Relaxed structures from a DFT study of interstitial O in a stack of monoclinic HfO2(010) between Pt(111) electrodes

They can include metastable forms and reference structures, such as a clean host or a free molecule. Learned potentials proposed many of the starting structures, and made any amorphous part.

A periodic cell (Hf56O113Pt80), relaxed in r2SCAN:
249
Lattice="10.9768 0 0 3.1423 9.7328 0 -0.1696 0.1661 30.4492" pbc="T T T"
Pt 7.555 2.179 0.047
Pt 6.23 4.581 -0.001
Pt 9.058 4.775 0.023
Pt 6.656 9.631 0.005
Pt 9.339 9.6 0.032
Pt 5.152 7.127 0.096
Pt 10.567 7.224 0.053
Pt 3.803 9.623 0.077
Pt 11.998 9.557 0.094
Pt 2.347 7.156 0.194
Pt 2.2 3.925 2.148
Pt 0.724 1.502 2.2
Pt 3.461 1.483 2.238
Pt 4.926 3.877 2.234
Pt 10.413 3.932 2.219
Pt 7.688 3.875 2.312
Pt 3.702 6.303 2.315
Pt 6.447 6.314 2.278
Pt 5.152 8.809 2.302
Pt 6.167 1.448 2.357
Pt 8.951 1.46 2.422
Pt 9.17 6.331 2.364
Pt 11.912 6.347 2.416
Pt 7.897 8.762 2.364
Pt 13.381 8.771 2.441
Pt 10.629 8.78 2.464
Pt 11.75 3.075 4.34
Pt 3.533 3.037 4.504
Pt 5.044 5.463 4.537
Pt 2.09 0.648 4.603
Pt 4.823 0.607 4.643
Pt 6.308 3.022 4.561
Pt 2.316 5.483 4.605
Pt 7.811 5.483 4.588
Pt 3.789 7.929 4.649
Pt 6.514 7.912 4.575
Pt 7.586 0.606 4.747
Pt 10.324 0.618 4.687
Pt 9.055 3.053 4.655
Pt 10.553 5.492 4.698
Pt 9.278 7.92 4.67
Pt 12.036 7.917 4.754
O 11.794 3.076 6.364
Pt 4.973 2.175 6.844
Pt 6.482 4.645 6.767
Pt 3.672 4.65 6.795
Pt 5.183 7.058 6.837
Pt 7.984 7.012 6.887
Pt 6.645 9.364 6.931
Pt 3.876 9.477 6.946
Pt 2.37 2.034 7.014
Pt 7.635 2.204 6.963
Pt 9.205 4.579 7.003
Pt 11.941 4.943 7.039
Pt 10.653 7.186 7.046
Pt 9.33 9.495 7.037
Pt 10.217 2.023 7.056
Pt 2.475 7.139 7.065
Pt 12.068 9.487 7.131
Pt 5.135 3.858 8.967
Pt 2.426 3.864 9.088
Pt 6.543 6.21 9.096
Pt 0.75 1.223 9.21
Pt 3.579 1.194 9.202
Pt 6.391 1.474 9.182
Pt 3.82 6.298 9.264
Pt 7.94 8.468 9.307
Pt 10.623 3.817 9.418
Pt 7.928 3.943 9.373
Pt 5.198 8.596 9.407
Pt 10.711 8.687 9.383
Pt 9.397 6.214 9.52
Pt 12.067 6.285 9.476
Pt 9.049 1.377 9.648
Pt 13.466 8.64 9.556
O 6.329 1.822 11.147
O 2.449 3.675 11.099
O 3.591 0.934 11.205
O 0.895 1.263 11.233
O 4.393 5.99 11.224
O 7.556 4.385 11.428
O 7.783 7.996 11.433
O 10.3 8.883 11.432
Hf 11.55 3.122 11.761
Hf 6.365 6.161 11.826
Hf 5.338 0.292 12.023
Hf 12.361 8.848 11.968
Hf 7.935 2.54 12.236
Hf 9.587 7.006 12.238
Hf 5.237 9.688 12.275
Hf 3.51 4.655 12.487
O 11.671 7.182 12.775
O 9.97 2.496 12.872
O 5.502 4.805 13.088
O 3.073 9.041 13.196
O 5.456 7.761 13.279
O 3.782 0.13 13.429
O 8.549 0.483 13.358
O 1.48 4.117 13.382
O 7.791 6.47 13.411
O 6.21 1.615 13.495
O 10.082 5.424 13.467
O 3.859 3.017 13.637
O 1.432 1.353 13.654
O 9.257 8.594 13.65
O 3.009 6.103 13.751
O 7.771 3.525 13.963
Hf 10.41 1.08 14.367
Hf 11.955 5.867 14.407
Hf 7.296 8.241 14.532
Hf 5.72 3.404 14.562
Hf 3.865 7.591 14.814
Hf 2.32 2.708 14.946
Hf 8.59 5.115 14.927
Hf 7.018 0.295 14.954
O 12.792 7.479 15.441
O 11.212 2.566 15.54
O 6.539 4.983 15.627
O 8.203 9.738 15.718
O 8.904 0.84 15.898
O 5.749 8.106 15.916
O 3.427 9.373 15.926
O 1.854 4.499 15.998
O 10.493 5.683 15.959
O 8.139 6.903 16.046
O 6.553 2.026 16.096
O 4.221 3.245 16.079
O 10.5 8.577 16.35
O 2.631 1.29 16.363
O 4.152 6.227 16.359
O 8.897 3.784 16.455
Hf 12.499 8.758 16.994
Hf 4.646 1.426 17.102
Hf 10.921 3.896 17.053
Hf 6.191 6.322 17.075
Hf 8.1 2.244 17.526
Hf 3.378 4.674 17.491
Hf 9.675 7.09 17.499
Hf 4.935 9.515 17.472
O 11.715 7.215 18.118
O 10.121 2.356 18.161
O 5.384 4.822 18.196
O 6.943 9.652 18.193
O 1.48 4.081 18.519
O 3.046 8.947 18.482
O 8.524 0.423 18.579
O 6.169 1.646 18.59
O 3.822 2.863 18.64
O 10.105 5.305 18.618
O 7.741 6.517 18.551
O 5.379 7.732 18.599
O 1.481 1.138 18.958
O 7.742 3.581 19
O 3.048 6.014 18.992
O 9.344 8.44 18.988
Hf 10.433 0.991 19.627
Hf 12.002 5.883 19.635
Hf 5.716 3.451 19.664
Hf 7.302 8.305 19.656
Hf 6.987 0.257 20.078
Hf 2.289 2.663 20.072
Hf 8.56 5.124 20.093
Hf 3.851 7.549 20.069
O 11.248 2.515 20.74
O 12.788 7.434 20.731
O 6.537 4.969 20.779
O 8.111 9.838 20.76
O 8.889 0.82 21.091
O 4.195 3.262 21.133
O 10.463 5.719 21.119
O 5.767 8.119 21.11
O 1.824 4.468 21.173
O 8.11 6.905 21.227
O 3.418 9.347 21.175
O 6.525 2.033 21.259
O 8.907 3.725 21.519
O 4.18 6.193 21.547
O 2.647 1.306 21.555
O 10.432 8.654 21.6
Hf 10.892 3.887 22.197
Hf 6.192 6.341 22.239
Hf 12.472 8.783 22.225
Hf 4.65 1.462 22.259
Hf 3.35 4.651 22.636
Hf 8.073 2.219 22.69
Hf 9.655 7.132 22.684
Hf 4.952 9.525 22.655
O 10.094 2.374 23.339
O 5.334 4.852 23.382
O 11.674 7.254 23.359
O 7.013 9.652 23.369
O 3.801 2.872 23.727
O 1.438 4.067 23.702
O 10.073 5.301 23.704
O 7.739 6.597 23.743
O 5.383 7.731 23.727
O 3.033 8.92 23.67
O 8.499 0.432 23.759
O 6.171 1.622 23.856
O 7.667 3.679 23.995
O 1.504 1.131 24.134
O 2.975 6.017 24.097
O 9.413 8.397 24.327
Hf 10.432 0.989 24.783
Hf 5.677 3.454 24.802
Hf 11.955 5.84 24.771
Hf 7.352 8.367 24.872
Hf 8.514 5.16 25.159
Hf 3.888 7.481 25.172
Hf 2.306 2.685 25.275
Hf 7.043 0.239 25.43
O 6.574 4.93 25.906
O 11.288 2.416 25.969
O 12.861 7.178 26.14
O 8.179 9.82 26.059
O 8.925 0.702 26.195
O 4.195 3.128 26.215
O 10.35 5.682 26.172
O 5.754 8.117 26.188
O 3.418 9.21 26.225
O 8.923 3.536 26.294
O 1.741 4.422 26.36
O 4.252 6.031 26.622
O 8.077 6.901 26.581
O 2.609 1.316 26.747
O 6.547 2.024 26.699
O 10.587 8.523 27.067
Hf 10.689 3.789 27.317
Hf 6.197 6.311 27.419
Hf 12.659 8.937 27.448
Hf 4.555 1.518 27.453
Hf 4.979 9.431 27.733
Hf 2.616 5.647 27.781
Hf 9.777 6.835 27.906
Hf 7.743 3.19 27.954
O 8.919 4.963 28.34
O 9.655 2.463 28.448
O 6.294 4.577 28.414
O 11.479 5.454 28.354
O 6.886 9.617 28.445
O 5.018 7.53 28.544
O 3.199 9.856 28.545
O 2.193 7.386 28.624
Pt 4.693 2.384 30.108
Pt 1.958 2.455 30.221
Pt 3.39 4.782 30.171
Pt 10.124 2.449 30.431
Pt 11.678 4.907 30.383
Pt 7.727 7.343 30.363

A periodic cell (Hf56O113Pt80), relaxed in r2SCAN:
249
Lattice="10.9768 0 0 3.1423 9.7328 0 -0.1696 0.1661 30.4492" pbc="T T T"
Pt 10.57 7.216 0.037
Pt 11.991 9.53 0.024
Pt 6.643 9.628 0.005
Pt 9.328 9.584 0.035
Pt 5.147 7.108 0.1
Pt 3.793 9.64 0.113
Pt 2.362 7.156 0.189
Pt 3.492 1.484 2.241
Pt 2.213 3.934 2.23
Pt 4.943 3.882 2.229
Pt 7.69 3.878 2.2
Pt 10.48 3.946 2.212
Pt 8.956 1.421 2.307
Pt 0.74 1.523 2.308
Pt 3.728 6.317 2.317
Pt 6.464 6.311 2.281
Pt 5.175 8.814 2.304
Pt 6.2 1.46 2.36
Pt 9.192 6.338 2.35
Pt 11.939 6.372 2.412
Pt 7.923 8.763 2.369
Pt 13.405 8.785 2.438
Pt 10.646 8.781 2.458
Pt 9.091 3.119 4.34
Pt 3.589 3.051 4.492
Pt 2.108 0.635 4.595
Pt 4.854 0.626 4.628
Pt 6.369 3.049 4.568
Pt 11.809 3.081 4.594
Pt 2.349 5.492 4.604
Pt 5.083 5.469 4.552
Pt 7.83 5.522 4.571
Pt 6.525 7.93 4.572
Pt 10.365 0.677 4.698
Pt 10.586 5.548 4.659
Pt 3.802 7.924 4.657
Pt 9.302 7.957 4.682
Pt 12.067 7.975 4.736
Pt 7.622 0.661 4.754
O 9.13 3.1 6.357
Pt 4.889 2.172 6.834
Pt 3.696 4.639 6.79
Pt 6.526 4.648 6.8
Pt 5.194 7.053 6.847
Pt 2.257 2.169 6.87
Pt 11.906 4.645 6.909
Pt 7.93 7.189 6.909
Pt 6.589 9.465 6.91
Pt 9.249 4.983 6.995
Pt 2.465 7.052 7.03
Pt 10.698 7.188 7.037
Pt 3.905 9.397 6.989
Pt 9.324 9.518 7.043
Pt 10.619 2.037 7.093
Pt 7.559 2.131 7.097
Pt 12.137 9.514 7.079
Pt 5.093 3.803 8.972
Pt 2.358 3.783 9.061
Pt 6.537 6.189 9.11
Pt 3.489 1.198 9.174
Pt 6.268 1.345 9.237
Pt 0.729 1.155 9.275
Pt 7.813 3.854 9.345
Pt 3.8 6.246 9.252
Pt 12.041 6.187 9.299
Pt 7.918 8.449 9.346
Pt 10.543 3.747 9.361
Pt 5.178 8.545 9.445
Pt 10.68 8.594 9.378
Pt 13.421 8.582 9.539
Pt 9.008 1.326 9.577
Pt 9.376 6.171 9.62
O 2.397 3.71 11.081
O 3.549 0.937 11.195
O 6.287 1.837 11.171
O 4.377 5.957 11.21
O 0.858 1.258 11.294
O 7.548 4.382 11.433
O 10.295 8.885 11.431
O 7.759 8.013 11.451
Hf 11.506 3.137 11.737
Hf 6.351 6.151 11.832
Hf 5.311 0.298 12.028
Hf 12.348 8.839 11.965
Hf 7.912 2.541 12.244
Hf 9.575 7.008 12.25
Hf 5.222 9.678 12.287
Hf 3.488 4.637 12.485
O 11.667 7.164 12.755
O 9.95 2.499 12.873
O 5.481 4.801 13.091
O 3.054 9.023 13.199
O 5.443 7.751 13.286
O 3.769 0.131 13.433
O 8.538 0.481 13.354
O 1.457 4.098 13.374
O 7.778 6.468 13.415
O 6.197 1.615 13.509
O 10.071 5.421 13.474
O 3.841 3.004 13.634
O 1.424 1.31 13.702
O 9.245 8.601 13.655
O 2.997 6.087 13.751
O 7.755 3.525 13.966
Hf 10.399 1.075 14.368
Hf 11.945 5.856 14.406
Hf 7.286 8.24 14.537
Hf 5.704 3.403 14.567
Hf 3.851 7.584 14.813
Hf 2.304 2.696 14.948
Hf 8.579 5.114 14.932
Hf 7.007 0.295 14.957
O 12.777 7.473 15.435
O 11.195 2.566 15.54
O 6.528 4.982 15.629
O 8.192 9.738 15.723
O 8.895 0.838 15.899
O 5.738 8.105 15.919
O 3.413 9.364 15.931
O 1.843 4.495 15.995
O 10.483 5.683 15.961
O 8.13 6.903 16.048
O 6.543 2.026 16.101
O 4.209 3.243 16.079
O 2.62 1.292 16.377
O 4.141 6.224 16.36
O 10.491 8.577 16.354
O 8.887 3.784 16.458
Hf 12.492 8.754 16.993
Hf 4.638 1.425 17.107
Hf 10.913 3.896 17.055
Hf 6.183 6.322 17.078
Hf 8.094 2.242 17.527
Hf 3.37 4.671 17.49
Hf 9.669 7.088 17.5
Hf 4.927 9.511 17.473
O 11.711 7.211 18.117
O 10.116 2.354 18.161
O 5.378 4.819 18.196
O 6.938 9.649 18.195
O 1.476 4.079 18.518
O 3.041 8.945 18.484
O 8.521 0.42 18.579
O 6.165 1.645 18.593
O 3.818 2.862 18.641
O 10.102 5.303 18.619
O 7.737 6.516 18.55
O 5.374 7.729 18.601
O 1.478 1.134 18.962
O 7.739 3.58 19.001
O 3.045 6.012 18.993
O 9.342 8.437 18.991
Hf 10.431 0.992 19.628
Hf 12 5.882 19.635
Hf 5.714 3.452 19.665
Hf 7.301 8.304 19.657
Hf 6.986 0.257 20.078
Hf 2.287 2.661 20.073
Hf 8.558 5.123 20.094
Hf 3.848 7.548 20.07
O 11.248 2.516 20.74
O 12.786 7.436 20.73
O 6.536 4.972 20.777
O 8.11 9.838 20.759
O 8.89 0.822 21.092
O 4.195 3.263 21.133
O 10.465 5.721 21.119
O 5.767 8.12 21.111
O 1.825 4.469 21.174
O 8.112 6.906 21.225
O 3.418 9.347 21.179
O 6.527 2.034 21.257
O 8.91 3.726 21.52
O 4.179 6.195 21.548
O 2.647 1.308 21.559
O 10.435 8.659 21.603
Hf 10.897 3.889 22.198
Hf 6.193 6.343 22.239
Hf 12.477 8.786 22.226
Hf 4.654 1.464 22.258
Hf 3.354 4.651 22.636
Hf 8.077 2.218 22.688
Hf 9.66 7.134 22.68
Hf 4.956 9.524 22.656
O 10.102 2.372 23.337
O 5.34 4.848 23.374
O 11.681 7.257 23.355
O 7.019 9.652 23.366
O 3.808 2.871 23.727
O 1.447 4.07 23.703
O 10.081 5.303 23.701
O 7.746 6.602 23.737
O 5.387 7.732 23.73
O 3.038 8.923 23.676
O 8.506 0.433 23.763
O 6.178 1.622 23.849
O 7.676 3.68 23.991
O 1.517 1.125 24.144
O 2.986 6.022 24.099
O 9.421 8.396 24.328
Hf 10.44 0.991 24.787
Hf 5.686 3.454 24.798
Hf 11.969 5.85 24.77
Hf 7.36 8.37 24.869
Hf 8.521 5.167 25.148
Hf 3.89 7.49 25.178
Hf 2.316 2.687 25.276
Hf 7.054 0.24 25.429
O 6.58 4.946 25.882
O 11.299 2.423 25.962
O 12.867 7.188 26.142
O 8.184 9.826 26.056
O 8.935 0.713 26.202
O 4.206 3.132 26.213
O 10.36 5.694 26.165
O 5.761 8.124 26.187
O 3.425 9.219 26.241
O 8.939 3.547 26.282
O 1.752 4.426 26.359
O 4.26 6.038 26.622
O 8.087 6.907 26.58
O 6.558 2.033 26.679
O 2.614 1.337 26.773
O 10.599 8.536 27.066
Hf 10.706 3.804 27.302
Hf 6.205 6.311 27.409
Hf 4.569 1.524 27.453
Hf 12.671 8.966 27.478
Hf 4.998 9.43 27.738
Hf 2.626 5.65 27.783
Hf 7.761 3.186 27.936
Hf 9.799 6.843 27.892
O 8.93 4.973 28.333
O 9.693 2.479 28.439
O 6.296 4.565 28.379
O 11.498 5.456 28.353
O 6.905 9.618 28.449
O 2.22 7.394 28.62
O 5.044 7.531 28.55
O 3.234 9.874 28.568
Pt 4.676 2.378 30.101
Pt 3.382 4.777 30.175
Pt 1.947 2.464 30.328
Pt 7.364 2.309 30.427
Pt 10.101 2.458 30.442
Pt 6.06 4.725 30.416
Pt 8.882 4.934 30.437
Pt 11.675 4.915 30.416
Pt 7.722 7.341 30.387

A periodic cell (Hf56O113Pt80), relaxed in r2SCAN:
249
Lattice="10.9768 0 0 3.1423 9.7328 0 -0.1696 0.1661 30.4492" pbc="T T T"
Pt 7.564 2.173 0.046
Pt 10.296 2.295 0.022
Pt 10.562 7.222 0.038
Pt 6.661 9.63 -0.003
Pt 9.342 9.593 0.034
Pt 9.07 4.776 0.05
Pt 5.155 7.123 0.093
Pt 12 9.549 0.101
Pt 3.804 9.633 0.09
Pt 2.359 7.164 0.176
Pt 0.783 1.515 2.245
Pt 3.498 1.458 2.221
Pt 2.21 3.885 2.19
Pt 4.938 3.885 2.212
Pt 6.174 1.456 2.328
Pt 7.701 3.877 2.312
Pt 10.43 3.882 2.327
Pt 3.696 6.293 2.299
Pt 6.448 6.306 2.278
Pt 11.893 6.268 2.347
Pt 5.163 8.788 2.305
Pt 8.963 1.454 2.416
Pt 9.177 6.317 2.38
Pt 7.92 8.741 2.376
Pt 13.394 8.749 2.435
Pt 10.651 8.764 2.48
Pt 3.595 3.02 4.484
Pt 6.286 3.101 4.55
Pt 5.051 5.49 4.536
Pt 2.204 0.61 4.597
Pt 4.82 0.598 4.63
Pt 10.561 0.751 4.571
Pt 11.865 3.069 4.59
Pt 2.352 5.371 4.574
Pt 7.796 5.501 4.604
Pt 12.042 7.642 4.65
Pt 3.77 7.91 4.647
Pt 6.524 7.898 4.59
Pt 7.446 0.774 4.694
Pt 9.068 3.058 4.678
Pt 10.511 5.416 4.7
Pt 9.317 7.925 4.697
O 12.154 9.494 5.39
Pt 4.946 2.155 6.837
Pt 3.691 4.62 6.794
Pt 6.472 4.644 6.787
Pt 5.173 7.074 6.846
Pt 2.226 2.161 6.881
Pt 11.904 4.63 6.928
Pt 7.985 7.05 6.903
Pt 6.639 9.419 6.929
Pt 3.891 9.486 6.938
Pt 7.736 2.23 7.007
Pt 10.463 2.191 6.978
Pt 9.176 4.605 7.007
Pt 2.444 7.045 7.025
Pt 10.679 7.092 7.035
Pt 9.392 9.508 7.039
Pt 12.173 9.529 7.391
Pt 5.119 3.815 8.97
Pt 3.551 1.218 9.15
Pt 2.379 3.799 9.073
Pt 6.531 6.193 9.092
Pt 0.736 1.218 9.188
Pt 6.379 1.412 9.176
Pt 3.81 6.273 9.248
Pt 12.054 6.199 9.317
Pt 7.905 8.458 9.306
Pt 10.601 3.785 9.437
Pt 7.909 3.915 9.385
Pt 5.179 8.587 9.4
Pt 10.655 8.577 9.416
Pt 9.064 1.385 9.634
Pt 9.374 6.182 9.557
Pt 13.454 8.59 9.597
O 6.323 1.818 11.134
O 2.431 3.694 11.094
O 3.566 0.943 11.172
O 0.874 1.238 11.215
O 4.382 5.968 11.209
O 7.515 4.378 11.431
O 7.756 8.011 11.436
O 10.277 8.885 11.451
Hf 11.552 3.092 11.778
Hf 6.348 6.161 11.824
Hf 5.314 0.303 12.011
Hf 12.339 8.846 11.978
Hf 7.915 2.54 12.245
Hf 9.566 7.009 12.246
Hf 5.227 9.685 12.252
Hf 3.494 4.655 12.489
O 11.657 7.17 12.76
O 9.948 2.495 12.873
O 5.481 4.824 13.104
O 3.056 9.046 13.2
O 5.439 7.766 13.273
O 3.763 0.14 13.417
O 8.532 0.488 13.362
O 1.469 4.119 13.386
O 7.774 6.472 13.41
O 6.197 1.622 13.488
O 10.066 5.431 13.478
O 1.413 1.379 13.62
O 3.849 3.015 13.632
O 2.992 6.112 13.743
O 9.237 8.599 13.655
O 7.754 3.533 13.963
Hf 10.397 1.08 14.367
Hf 11.943 5.869 14.406
Hf 7.28 8.249 14.525
Hf 5.707 3.41 14.563
Hf 3.853 7.593 14.81
Hf 2.31 2.708 14.943
Hf 8.578 5.12 14.932
Hf 7.002 0.297 14.954
O 12.779 7.483 15.437
O 11.206 2.562 15.539
O 6.531 4.982 15.634
O 8.186 9.746 15.712
O 8.894 0.842 15.897
O 5.738 8.108 15.913
O 3.419 9.377 15.921
O 1.846 4.499 15.995
O 10.484 5.686 15.964
O 8.128 6.91 16.043
O 6.542 2.028 16.094
O 4.21 3.247 16.076
O 2.621 1.288 16.357
O 4.143 6.228 16.354
O 10.488 8.583 16.351
O 8.892 3.782 16.451
Hf 12.49 8.76 16.993
Hf 4.638 1.43 17.102
Hf 10.915 3.896 17.053
Hf 6.184 6.327 17.075
Hf 8.094 2.244 17.523
Hf 3.372 4.676 17.489
Hf 9.668 7.091 17.498
Hf 4.929 9.516 17.469
O 11.708 7.216 18.116
O 10.116 2.356 18.159
O 5.377 4.824 18.195
O 6.938 9.653 18.19
O 1.476 4.081 18.516
O 7.738 6.518 18.547
O 3.042 8.948 18.478
O 8.521 0.423 18.578
O 6.165 1.647 18.588
O 3.817 2.864 18.636
O 10.102 5.304 18.617
O 5.375 7.734 18.597
O 1.478 1.138 18.955
O 7.74 3.581 18.997
O 3.043 6.016 18.989
O 9.341 8.44 18.988
Hf 10.431 0.992 19.626
Hf 11.999 5.883 19.633
Hf 5.715 3.453 19.661
Hf 7.301 8.306 19.654
Hf 6.986 0.257 20.078
Hf 2.287 2.662 20.071
Hf 8.558 5.123 20.093
Hf 3.849 7.549 20.067
O 11.247 2.516 20.736
O 12.787 7.435 20.728
O 6.537 4.971 20.774
O 8.109 9.84 20.757
O 8.889 0.819 21.091
O 4.194 3.26 21.129
O 10.464 5.719 21.119
O 5.767 8.119 21.108
O 1.825 4.469 21.17
O 8.112 6.906 21.225
O 3.419 9.347 21.173
O 6.527 2.033 21.258
O 8.907 3.726 21.521
O 4.181 6.194 21.544
O 2.647 1.307 21.557
O 10.433 8.656 21.602
Hf 10.895 3.887 22.197
Hf 6.195 6.342 22.237
Hf 12.475 8.782 22.225
Hf 4.653 1.463 22.259
Hf 3.353 4.649 22.632
Hf 8.076 2.215 22.689
Hf 9.659 7.13 22.682
Hf 4.956 9.522 22.653
O 10.102 2.367 23.332
O 5.343 4.842 23.367
O 11.68 7.25 23.354
O 7.019 9.648 23.364
O 3.806 2.87 23.725
O 1.444 4.065 23.699
O 10.079 5.298 23.705
O 7.747 6.595 23.74
O 5.388 7.728 23.726
O 3.039 8.919 23.668
O 8.505 0.429 23.762
O 6.177 1.62 23.852
O 7.68 3.67 24.003
O 1.517 1.123 24.141
O 2.985 6.014 24.096
O 9.421 8.393 24.33
Hf 10.44 0.989 24.782
Hf 5.684 3.456 24.797
Hf 11.964 5.84 24.771
Hf 7.359 8.366 24.868
Hf 8.52 5.159 25.158
Hf 3.893 7.48 25.172
Hf 2.315 2.684 25.276
Hf 7.051 0.238 25.434
O 6.569 4.952 25.877
O 11.291 2.422 25.961
O 12.866 7.185 26.13
O 8.182 9.824 26.053
O 8.935 0.711 26.198
O 4.208 3.123 26.212
O 10.36 5.679 26.172
O 5.762 8.119 26.186
O 3.428 9.213 26.227
O 8.924 3.546 26.313
O 1.753 4.422 26.358
O 4.255 6.033 26.621
O 8.088 6.893 26.591
O 6.561 2.02 26.709
O 2.609 1.334 26.772
O 10.598 8.525 27.064
Hf 10.702 3.79 27.321
Hf 6.2 6.307 27.411
Hf 12.67 8.942 27.447
Hf 4.567 1.516 27.457
Hf 4.991 9.428 27.735
Hf 2.624 5.642 27.786
Hf 9.796 6.827 27.904
Hf 7.765 3.174 27.973
O 6.317 4.569 28.394
O 8.944 4.958 28.371
O 11.496 5.437 28.363
O 6.902 9.606 28.438
O 9.692 2.469 28.472
O 5.027 7.527 28.543
O 2.195 7.386 28.612
O 3.213 9.855 28.554
Pt 4.698 2.388 30.109
Pt 3.397 4.78 30.17
Pt 1.957 2.456 30.27
Pt 6.076 4.752 30.427
Pt 11.695 4.903 30.424
Pt 7.724 7.339 30.391
